Relaxed structures: P63/mmc Ti(10-10) on P4/nmm LaCuOSe(101)

8 cells of Ti(10-10) on 3 of LaCuOSe(101), with [0001] along [10-1]; the film is strained by +3.9% and +3.5% in the plane and −3.0% along its normal. The learned potential PET-MAD placed the film on the substrate, for up to three pairs of terminations. DFT then relaxed up to 6 Å on each side of the interface, with the rest of the substrate held and the rest of the film rigid, and the same atoms of each slab alone.

The interface (Cu30La30O30Se30Ti80), relaxed in r2SCAN+rVV10:
200
Lattice="0 9.6371 0 -12.1277 0 0 0 0 43.2" pbc="T T F"
Se -12.123 3.301 6.966
Se -8.081 3.301 6.966
Se -4.038 3.301 6.966
O -8.086 6.851 7.583
O -4.044 6.851 7.583
O -0.001 6.851 7.583
Cu -10.103 2.529 7.911
Cu -6.061 2.529 7.911
Cu -2.018 2.529 7.911
La -10.114 5.767 8.009
La -6.072 5.767 8.009
La -2.029 5.767 8.009
La -8.087 8.778 8.88
La -4.045 8.778 8.88
La -0.002 8.778 8.88
O -10.107 7.721 9.348
O -6.065 7.721 9.348
O -2.022 7.721 9.348
Cu -12.123 2.937 9.451
Cu -8.08 2.937 9.451
Cu -4.037 2.937 9.451
Se -10.101 1.472 10.074
Se -6.058 1.472 10.074
Se -2.016 1.472 10.074
Se -8.085 5.095 10.608
Se -4.042 5.095 10.608
Se 0 5.095 10.608
Cu -10.108 3.709 11.201
Cu -6.065 3.709 11.201
Cu -2.023 3.709 11.201
O -8.085 8.502 11.201
O -4.043 8.502 11.201
O 0 8.502 11.201
La -10.107 7.404 11.748
La -6.065 7.404 11.748
La -2.022 7.404 11.748
La -8.085 0.853 12.53
La -4.043 0.853 12.53
La 0 0.853 12.53
Cu -8.085 4.55 13.049
Cu -4.043 4.55 13.049
Cu 0 4.55 13.049
O -10.106 9.368 13.049
O -6.064 9.368 13.049
O -2.021 9.368 13.049
Se -10.106 3.215 13.665
Se -6.064 3.215 13.665
Se -2.021 3.215 13.665
Se -8.085 6.732 14.267
Se -4.043 6.732 14.267
Se 0 6.732 14.267
O -8.085 0.579 14.884
O -4.043 0.579 14.884
O 0 0.579 14.884
Cu -10.106 5.398 14.884
Cu -6.064 5.398 14.884
Cu -2.021 5.398 14.884
La -10.106 9.095 15.402
La -6.064 9.095 15.402
La -2.021 9.095 15.402
La -8.085 2.549 16.2
La -4.043 2.549 16.2
La 0 2.549 16.2
O -10.106 1.427 16.718
O -6.064 1.427 16.718
O -2.021 1.427 16.718
Cu -8.085 6.246 16.718
Cu -4.043 6.246 16.718
Cu 0 6.246 16.718
Se -10.106 4.911 17.335
Se -6.064 4.911 17.335
Se -2.021 4.911 17.335
Se -8.085 8.428 17.937
Se -4.043 8.428 17.937
Se 0 8.428 17.937
O -8.085 2.275 18.553
O -4.043 2.275 18.553
O 0 2.275 18.553
Cu -10.106 7.093 18.553
Cu -6.064 7.093 18.553
Cu -2.021 7.093 18.553
La -10.106 1.153 19.072
La -6.064 1.153 19.072
La -2.021 1.153 19.072
La -8.085 4.228 19.865
La -4.043 4.238 19.858
La 0 4.238 19.858
O -10.114 3.124 20.399
O -6.057 3.124 20.4
O -2.022 3.122 20.39
Cu -8.086 7.994 20.389
Cu -4.013 8.008 20.398
Cu -0.031 8.008 20.398
Se -10.126 6.618 20.955
Se -6.046 6.618 20.955
Se -2.022 6.555 20.956
Se -12.097 0.527 21.647
Se -4.075 0.527 21.647
Se -8.086 0.444 21.794
Cu -2.022 8.862 21.87
O -8.086 3.99 22.213
O -3.99 4.072 22.246
O -0.054 4.072 22.245
Cu -10.153 8.785 22.195
Cu -6.02 8.785 22.195
La -2.022 2.863 22.736
La -10.127 2.868 22.783
La -6.045 2.868 22.783
La -8.086 6.076 23.281
La -12.119 6.081 23.436
La -4.054 6.082 23.435
O -10.043 4.901 24.028
O -6.129 4.901 24.029
Se -2.023 8.286 24.238
Cu -8.087 0.81 24.301
O -2.023 5.024 24.732
Se -10.193 8.092 24.657
Se -5.981 8.092 24.657
Cu -3.833 1.785 24.832
Cu -0.209 1.788 24.832
Ti -9.752 4.632 25.877
Ti -6.422 4.632 25.878
Ti -3.658 9.067 26.024
Ti -0.389 9.069 26.023
Ti -3.42 4.26 26.082
Ti -0.626 4.261 26.082
Ti -2.024 6.607 26.334
Ti -9.52 0.123 26.413
Ti -6.654 0.124 26.412
Ti -8.088 2.459 26.5
Ti -8.086 7.007 26.662
Ti -2.023 1.797 26.758
Ti -11.088 2.127 26.814
Ti -5.086 2.127 26.812
Ti -11.18 6.826 26.828
Ti -4.995 6.826 26.828
Ti -8.087 4.421 28.392
Ti -2.022 4.36 28.413
Ti -2.024 9.111 28.37
Ti -11.145 4.368 28.462
Ti -5.029 4.367 28.462
Ti -11.179 9.223 28.478
Ti -4.996 9.223 28.478
Ti -8.085 8.994 28.564
Ti -9.546 1.895 29.03
Ti -6.63 1.894 29.029
Ti -3.512 1.986 29.142
Ti -0.535 1.986 29.142
Ti -9.641 6.701 29.125
Ti -6.531 6.7 29.126
Ti -3.521 6.788 29.113
Ti -0.526 6.789 29.113
Ti -9.602 4.38 30.866
Ti -6.57 4.38 30.866
Ti -3.538 4.38 30.866
Ti -0.506 4.38 30.866
Ti -9.602 9.199 30.866
Ti -6.57 9.199 30.866
Ti -3.538 9.199 30.866
Ti -0.506 9.199 30.866
Ti -11.118 1.971 31.613
Ti -8.086 1.971 31.613
Ti -5.054 1.971 31.613
Ti -2.022 1.971 31.613
Ti -11.118 6.789 31.613
Ti -8.086 6.789 31.613
Ti -5.054 6.789 31.613
Ti -2.022 6.789 31.613
Ti -11.123 4.384 33.346
Ti -8.091 4.384 33.346
Ti -5.06 4.384 33.346
Ti -2.028 4.384 33.346
Ti -11.123 9.202 33.346
Ti -8.091 9.202 33.346
Ti -5.06 9.202 33.346
Ti -2.028 9.202 33.346
Ti -9.608 1.977 34.056
Ti -6.576 1.977 34.056
Ti -3.544 1.977 34.056
Ti -0.512 1.977 34.056
Ti -9.608 6.795 34.056
Ti -6.576 6.795 34.056
Ti -3.544 6.795 34.056
Ti -0.512 6.795 34.056
Ti -9.612 4.382 35.659
Ti -6.58 4.382 35.659
Ti -3.549 4.382 35.659
Ti -0.517 4.382 35.659
Ti -9.612 9.2 35.659
Ti -6.58 9.2 35.659
Ti -3.549 9.2 35.659
Ti -0.517 9.2 35.659
Ti -11.131 1.974 36.353
Ti -8.099 1.974 36.353
Ti -5.067 1.974 36.353
Ti -2.035 1.974 36.353
Ti -11.131 6.793 36.353
Ti -8.099 6.793 36.353
Ti -5.067 6.793 36.353
Ti -2.035 6.793 36.353

The strained slab of P63/mmc Ti(10-10) alone (Ti80), relaxed in r2SCAN+rVV10:
80
Lattice="0 9.6371 0 -12.1277 0 0 0 0 24" pbc="T T F"
Ti -6.398 4.349 6.819
Ti -0.334 4.349 6.819
Ti -9.771 4.351 6.819
Ti -3.708 4.352 6.819
Ti -9.43 9.168 6.819
Ti -6.739 9.171 6.819
Ti -3.366 9.167 6.82
Ti -0.675 9.171 6.819
Ti -11.117 1.948 7.517
Ti -8.085 1.941 7.517
Ti -5.052 1.949 7.517
Ti -2.021 1.941 7.517
Ti -11.116 6.761 7.517
Ti -8.084 6.767 7.517
Ti -5.053 6.76 7.517
Ti -2.02 6.766 7.517
Ti -11.116 4.357 9.217
Ti -8.085 4.355 9.154
Ti -5.052 4.357 9.217
Ti -2.022 4.355 9.155
Ti -11.117 9.174 9.155
Ti -8.084 9.175 9.217
Ti -5.054 9.174 9.155
Ti -2.02 9.175 9.217
Ti -9.601 1.949 9.883
Ti -6.57 1.949 9.882
Ti -3.537 1.949 9.883
Ti -0.507 1.949 9.882
Ti -9.602 6.768 9.881
Ti -6.568 6.767 9.883
Ti -3.538 6.767 9.882
Ti -0.504 6.767 9.883
Ti -9.598 4.354 11.627
Ti -6.566 4.354 11.627
Ti -3.534 4.354 11.627
Ti -0.503 4.354 11.627
Ti -9.598 9.172 11.627
Ti -6.566 9.172 11.627
Ti -3.534 9.172 11.627
Ti -0.503 9.172 11.627
Ti -11.114 1.945 12.374
Ti -8.082 1.945 12.374
Ti -5.05 1.945 12.374
Ti -2.018 1.945 12.374
Ti -11.114 6.763 12.374
Ti -8.082 6.763 12.374
Ti -5.05 6.763 12.374
Ti -2.018 6.763 12.374
Ti -11.12 4.358 14.107
Ti -8.088 4.358 14.107
Ti -5.056 4.358 14.107
Ti -2.024 4.358 14.107
Ti -11.12 9.176 14.107
Ti -8.088 9.176 14.107
Ti -5.056 9.176 14.107
Ti -2.024 9.176 14.107
Ti -9.604 1.951 14.817
Ti -6.572 1.951 14.817
Ti -3.54 1.951 14.817
Ti -0.508 1.951 14.817
Ti -9.604 6.769 14.817
Ti -6.572 6.769 14.817
Ti -3.54 6.769 14.817
Ti -0.508 6.769 14.817
Ti -9.609 4.356 16.42
Ti -6.577 4.356 16.42
Ti -3.545 4.356 16.42
Ti -0.513 4.356 16.42
Ti -9.609 9.174 16.42
Ti -6.577 9.174 16.42
Ti -3.545 9.174 16.42
Ti -0.513 9.174 16.42
Ti -11.127 1.948 17.114
Ti -8.095 1.948 17.114
Ti -5.063 1.948 17.114
Ti -2.031 1.948 17.114
Ti -11.127 6.766 17.114
Ti -8.095 6.766 17.114
Ti -5.063 6.766 17.114
Ti -2.031 6.766 17.114

The interface (Cu30La30O30Se30Ti80), relaxed in r2SCAN+rVV10:
200
Lattice="0 9.6371 0 -12.1277 0 0 0 0 43.2" pbc="T T F"
La -12.124 8.889 6.898
La -8.082 8.889 6.898
La -4.039 8.889 6.898
O -10.103 7.917 7.151
O -6.06 7.917 7.151
O -2.018 7.917 7.151
Se -10.1 1.628 7.638
Se -6.058 1.628 7.638
Se -2.015 1.628 7.638
Cu -12.121 2.868 7.83
Cu -8.078 2.868 7.83
Cu -4.036 2.868 7.83
Se -12.125 5.173 8.39
Se -8.082 5.173 8.39
Se -4.04 5.173 8.39
Cu -10.102 3.904 9.133
Cu -6.06 3.904 9.133
Cu -2.017 3.904 9.133
O -12.124 8.547 9.07
O -8.082 8.547 9.07
O -4.039 8.547 9.07
La -10.106 7.362 9.528
La -6.063 7.362 9.528
La -2.021 7.362 9.528
La -8.085 0.87 10.43
La -4.043 0.87 10.43
La 0 0.87 10.43
Cu -12.119 4.587 10.813
Cu -8.077 4.587 10.813
Cu -4.034 4.587 10.813
O -10.105 9.367 10.883
O -6.062 9.367 10.883
O -2.02 9.367 10.883
Se -10.101 3.224 11.511
Se -6.058 3.224 11.511
Se -2.015 3.224 11.511
Se -8.085 6.732 12.108
Se -4.043 6.732 12.108
Se 0 6.732 12.108
O -8.085 0.579 12.724
O -4.043 0.579 12.724
O 0 0.579 12.724
Cu -10.106 5.398 12.724
Cu -6.064 5.398 12.724
Cu -2.021 5.398 12.724
La -10.106 9.095 13.243
La -6.064 9.095 13.243
La -2.021 9.095 13.243
La -8.085 2.549 14.041
La -4.043 2.549 14.041
La 0 2.549 14.041
O -10.106 1.427 14.559
O -6.064 1.427 14.559
O -2.021 1.427 14.559
Cu -8.085 6.246 14.559
Cu -4.043 6.246 14.559
Cu 0 6.246 14.559
Se -10.106 4.911 15.176
Se -6.064 4.911 15.176
Se -2.021 4.911 15.176
Se -8.085 8.428 15.777
Se -4.043 8.428 15.777
Se 0 8.428 15.777
O -8.085 2.275 16.394
O -4.043 2.275 16.394
O 0 2.275 16.394
Cu -10.106 7.093 16.394
Cu -6.064 7.093 16.394
Cu -2.021 7.093 16.394
La -10.106 1.153 16.912
La -6.064 1.153 16.912
La -2.021 1.153 16.912
La -8.085 4.244 17.711
La -4.043 4.244 17.711
La 0 4.244 17.711
O -10.106 3.123 18.229
O -6.064 3.123 18.229
O -2.021 3.123 18.229
Cu -8.085 7.941 18.229
Cu -4.043 7.941 18.229
Cu 0 7.941 18.229
Se -10.106 6.607 18.846
Se -6.064 6.607 18.846
Se -2.021 6.607 18.846
Se -8.095 0.523 19.408
Se -4.044 0.504 19.41
Se -0.023 0.48 19.431
Cu -6.098 8.847 19.927
Cu -10.083 8.844 19.968
O -12.099 3.974 20.101
O -8.085 3.962 20.078
O -4.068 3.971 20.105
Cu -2.067 8.797 20.125
La -10.115 2.825 20.558
La -6.061 2.828 20.557
La -2.016 2.81 20.551
La -8.084 6.057 21.224
La -4.022 6.016 21.437
La -0.011 6.03 21.439
O -2.011 4.782 21.838
O -10.024 4.854 21.911
O -6.147 4.853 21.917
Cu -12.107 9.476 21.884
Cu -4.055 9.46 21.858
Se -6.18 8.325 22.322
Se -9.996 8.297 22.363
Se -2.017 8.235 22.506
Se -12.047 1.872 23.257
Se -4.072 1.867 23.253
Se -8.073 2.118 23.822
O -3.878 5.615 23.892
O -0.14 5.656 23.9
Cu -8.054 9.298 23.926
La -1.993 4.095 24.031
La -5.845 4.229 24.096
La -10.299 4.263 24.097
Cu -3.486 8.771 24.458
Cu -10.007 8.085 24.742
Cu -6.053 8.097 24.689
O -8.096 5.192 25.263
Ti -3.827 6.268 25.675
Ti -0.172 6.317 25.687
Ti -0.433 1.38 25.777
Ti -3.59 1.464 25.812
Ti -9.579 1.238 25.85
Ti -6.562 1.227 25.865
Ti -9.492 6.105 26.433
Ti -6.667 6.137 26.353
Ti -8.082 3.586 26.539
Ti -8.058 8.584 26.665
Ti -1.991 8.604 26.67
Ti -1.999 3.745 26.783
Ti -11.123 3.765 26.811
Ti -5.054 3.792 26.822
Ti -4.923 8.645 26.791
Ti -11.162 8.627 26.854
Ti -11.116 1.426 28.341
Ti -8.086 1.422 28.319
Ti -5.036 1.423 28.342
Ti -1.996 1.371 28.262
Ti -2.013 6.252 28.254
Ti -11.264 6.283 28.449
Ti -4.916 6.292 28.433
Ti -8.029 6.457 28.57
Ti -9.569 3.908 29.02
Ti -6.588 3.894 29.041
Ti -3.492 3.802 29.141
Ti -9.652 8.71 29.122
Ti -6.479 8.718 29.112
Ti -3.461 8.685 29.131
Ti -0.533 3.803 29.159
Ti -0.551 8.674 29.156
Ti -9.585 1.427 30.841
Ti -6.553 1.427 30.841
Ti -3.521 1.427 30.841
Ti -0.489 1.427 30.841
Ti -9.585 6.245 30.841
Ti -6.553 6.245 30.841
Ti -3.521 6.245 30.841
Ti -0.489 6.245 30.841
Ti -11.101 3.836 31.588
Ti -8.069 3.836 31.588
Ti -5.037 3.836 31.588
Ti -2.005 3.836 31.588
Ti -11.101 8.655 31.588
Ti -8.069 8.655 31.588
Ti -5.037 8.655 31.588
Ti -2.005 8.655 31.588
Ti -11.106 1.43 33.321
Ti -8.074 1.43 33.321
Ti -5.042 1.43 33.321
Ti -2.01 1.43 33.321
Ti -11.106 6.249 33.321
Ti -8.074 6.249 33.321
Ti -5.042 6.249 33.321
Ti -2.01 6.249 33.321
Ti -9.59 3.842 34.031
Ti -6.558 3.842 34.031
Ti -3.526 3.842 34.031
Ti -0.494 3.842 34.031
Ti -9.59 8.661 34.031
Ti -6.558 8.661 34.031
Ti -3.526 8.661 34.031
Ti -0.494 8.661 34.031
Ti -9.595 1.428 35.634
Ti -6.563 1.428 35.634
Ti -3.531 1.428 35.634
Ti -0.499 1.428 35.634
Ti -9.595 6.247 35.634
Ti -6.563 6.247 35.634
Ti -3.531 6.247 35.634
Ti -0.499 6.247 35.634
Ti -11.113 3.839 36.328
Ti -8.081 3.839 36.328
Ti -5.049 3.839 36.328
Ti -2.017 3.839 36.328
Ti -11.113 8.658 36.328
Ti -8.081 8.658 36.328
Ti -5.049 8.658 36.328
Ti -2.017 8.658 36.328
